Relaxed structures from a DFT study of the aqueous cleavage of the Si-O bond of Si(OSiH3)(OH)2-OSiH3 (a cluster model of SiO2) by H3PO4 with H3O⁺; 3 further explicit waters, its parts already together

They can include metastable forms and fragments. Learned potentials proposed many of the starting structures.

The reactants' complex (20 H, 12 O, 1 P and 3 Si atoms, charge +1, singlet), relaxed in B3LYP-D4 in a continuum of water:
36
pbc="F F F"
O 0.965 -0.76 -0.527
Si 1.388 0.313 0.649
O 0.128 0.572 1.665
O 2.66 -0.248 1.475
Si 3.516 -1.529 2.065
O 1.76 1.69 -0.082
Si 1.559 3.236 -0.616
O -2.104 -0.402 -2.865
P -1.053 0.648 -3.016
O 0.413 0.118 -2.905
O -0.989 1.295 -4.451
O -1.242 1.847 -2.026
O -2.798 -1.086 -0.509
O -2.14 1.262 0.375
O -0.851 -2.52 0.417
O -0.501 -1.705 2.997
H 0.349 -1.497 -0.272
H -0.132 -0.184 2.253
H 2.735 -2.188 3.139
H 4.791 -1.01 2.608
H 3.78 -2.498 0.975
H 0.276 3.779 -0.116
H 1.587 3.243 -2.094
H 2.682 4.048 -0.093
H -1.615 1.646 -1.11
H 0.656 -0.257 -1.995
H -1.832 1.649 -4.788
H -2.078 -1.709 -0.143
H -2.552 -0.887 -1.487
H -2.658 -0.193 -0.049
H -1.349 1.113 0.956
H -2.724 1.888 0.831
H -0.773 -2.403 1.397
H -0.835 -3.474 0.241
H 0.241 -2.082 3.498
H -1.258 -1.718 3.604

The products' complex (20 H, 12 O, 1 P and 3 Si atoms, charge +1, singlet), relaxed in B3LYP-D4 in a continuum of water:
36
pbc="F F F"
O -0.896 -0.675 -3.635
Si -0.744 -0.635 -2.023
O 0.136 0.637 -1.512
O -0.118 -2.031 -1.548
Si -0.031 -3.352 -0.559
O 2.102 0.005 0.217
Si 3.321 -1.101 -0.069
O -2.052 -1.067 1.062
P -2.907 -0.41 0.048
O -2.273 -0.457 -1.393
O -3.271 1.087 0.306
O -4.287 -1.156 -0.044
O 0.209 2.445 1.967
O -1.221 2.633 -0.198
O 0.221 -0.136 2.099
O 2.525 2.661 0.934
H -1.158 0.121 -4.123
H 0.923 0.461 -0.93
H -1.391 -3.882 -0.318
H 0.608 -2.97 0.72
H 0.794 -4.366 -1.251
H 2.864 -2.142 -1.019
H 3.728 -1.732 1.208
H 4.441 -0.341 -0.665
H 1.453 -0.157 0.96
H -2.528 1.751 0.124
H -4.937 -0.794 -0.673
H -0.39 2.617 1.167
H 1.17 2.616 1.623
H 0.166 1.435 2.119
H -1.352 3.481 -0.653
H -0.69 2.056 -0.8
H 0.385 -0.576 2.947
H -0.627 -0.511 1.736
H 3.266 2.755 1.554
H 2.56 1.729 0.618

An intermediate (20 H, 12 O, 1 P and 3 Si atoms, charge +1, singlet), relaxed in B3LYP-D4 in a continuum of water:
36
pbc="F F F"
O -1.531 0.374 0.859
Si -1.085 -0.425 -0.558
O -1.173 -2.1 -0.731
O -2.567 -0.114 -1.35
Si -4.16 -0.358 -1.572
O -0.195 0.43 -1.692
Si -0.769 1.179 -3.066
O 0.488 -0.732 0.365
P 1.543 -1.797 0.542
O 1.212 -3.043 -0.34
O 2.937 -1.24 0.15
O 1.637 -2.323 1.998
O 0.196 1.446 2.431
O 1.936 2.562 0.96
O 2.448 0.893 -1.175
O 1.474 -0.455 3.806
H -2.386 0.828 0.822
H -1.902 -2.437 -1.273
H -4.94 0.158 -0.416
H -4.452 -1.809 -1.727
H -4.591 0.354 -2.801
H 0.438 1.748 -3.714
H -1.704 2.279 -2.745
H -1.401 0.213 -3.992
H -0.496 1.001 1.821
H 0.249 -2.97 -0.628
H 2.874 -0.404 -0.445
H 0.651 0.73 2.965
H 1.509 0.733 -1.45
H 0.99 -0.746 4.599
H 2.755 2.736 1.449
H 0.919 1.889 1.827
H 2.198 2.002 0.189
H 2.939 1.152 -1.97
H 2.333 -0.134 4.13
H 1.625 -1.621 2.73

An intermediate (20 H, 12 O, 1 P and 3 Si atoms, charge +1, singlet), relaxed in B3LYP-D4 in a continuum of water:
36
pbc="F F F"
O 0.844 1.112 -0.409
Si -0.534 0.198 -0.614
O -0.646 -1.257 0.205
O -1.678 0.644 -1.699
Si -3.106 1.484 -1.674
O 0.294 -0.708 -2.056
Si -0.269 -0.734 -3.658
O -0.701 1.535 3.134
P -1.673 0.895 2.205
O -1.876 -0.649 2.464
O -3.081 1.566 2.445
O -1.311 1.052 0.716
O 3.104 0.076 2.71
O 1.962 -1.952 1.291
O 2.362 -1.963 -1.419
O 1.575 1.945 1.975
H 1.57 0.971 -1.036
H -0.566 -2.073 -0.312
H -4.036 0.892 -0.684
H -3.679 1.372 -3.034
H -2.86 2.907 -1.345
H -0.292 0.635 -4.207
H -1.594 -1.379 -3.719
H 0.736 -1.556 -4.368
H 1.18 -1.238 -1.823
H -1.484 -1.181 1.718
H -3.81 1.214 1.902
H 2.756 -0.706 2.209
H 4.018 0.199 2.409
H 0.71 1.829 2.505
H 1.992 -2.818 1.727
H 1.012 -1.739 1.197
H 3.166 -1.468 -1.647
H 2.344 -2.01 -0.429
H 1.334 1.701 1.025
H 2.237 1.204 2.297

An intermediate (20 H, 12 O, 1 P and 3 Si atoms, charge +1, singlet), relaxed in B3LYP-D4 in a continuum of water:
36
pbc="F F F"
O 0.045 0.412 -2.62
Si -0.663 -0.309 -0.96
O 0.772 -1.172 -0.856
O -0.681 1.209 -0.361
Si -1.028 2.001 1.046
O -1.91 -0.836 -1.87
Si -3.366 -1.598 -1.694
O -0.577 -1.497 2.954
P -0.903 -2.079 1.63
O 0.247 -2.993 1.036
O -2.144 -3.041 1.833
O -1.257 -1.052 0.536
O 1.615 2.5 -2.323
O 2.635 -0.177 0.872
O 1.824 -0.348 3.248
O 2.844 2.247 0.146
H -0.634 0.614 -3.285
H 1.307 -1.228 -1.664
H -0.891 3.448 0.763
H -2.413 1.707 1.481
H -0.076 1.612 2.109
H -3.172 -2.949 -1.113
H -4.256 -0.803 -0.817
H -3.958 -1.715 -3.045
H 1.954 -0.593 0.281
H 0.673 -2.568 0.251
H -2.433 -3.537 1.046
H 0.917 -0.754 3.195
H 1.1 3.323 -2.378
H 2.289 2.579 -3.019
H 2.704 0.821 0.595
H 1.688 0.54 3.616
H 2.29 -0.232 1.862
H 0.644 1.22 -2.542
H 2.387 2.383 -0.719
H 2.424 2.864 0.765
